Relaxed surfaces of PbF2 (Fm-3m)

Miller indices refer to the conventional cell with roughly a = 5.9 Å. A slab's termination, or an adsorbate's site, needn't be the most stable one. Unless it was free, the lattice is the bulk crystal's, which may come from another functional.

A (111) slab (6 F and 3 Pb atoms), relaxed in r2SCAN:
9
Lattice="4.187 0 0 -2.0935 3.626 0 0 0 22.9666" pbc="T T F"
F 2.093 1.209 7.447
Pb 0 0 8.105
F 0 2.417 9.003
F 0 0 10.57
Pb 0 2.417 11.483
F 2.093 1.209 12.397
F 0 2.417 13.964
Pb 2.093 1.209 14.862
F 0 0 15.52

A (111) slab with CO added as an adsorbate (1 C, 18 F, 1 O and 9 Pb atoms), relaxed in r2SCAN with the first 18 atoms held:
29
Lattice="0 7.2521 0 -6.2805 3.626 0 0 0 22.9666" pbc="T T F"
F -2.093 1.209 6.197
F -4.187 4.835 6.197
F 0 4.835 6.197
Pb 0 0 6.855
Pb -2.093 3.626 6.855
Pb -4.187 7.252 6.855
F -4.187 2.417 7.753
F 0 2.417 7.753
F -2.093 6.043 7.753
F 0 0 9.32
F -2.093 3.626 9.32
F -4.187 7.252 9.32
Pb -4.187 2.417 10.233
Pb 0 2.417 10.233
Pb -2.093 6.043 10.233
F -2.093 1.209 11.147
F -4.187 4.835 11.147
F 0 4.835 11.147
F -0.005 2.425 12.722
F -2.089 6.051 12.722
F -4.187 9.66 12.721
Pb -2.091 1.209 13.608
Pb -4.187 4.824 13.629
Pb -0.003 4.835 13.609
F -0.002 0 14.275
F -2.092 3.627 14.274
F -4.186 7.259 14.3
C -4.178 5.794 16.816
O -4.142 6.627 17.572
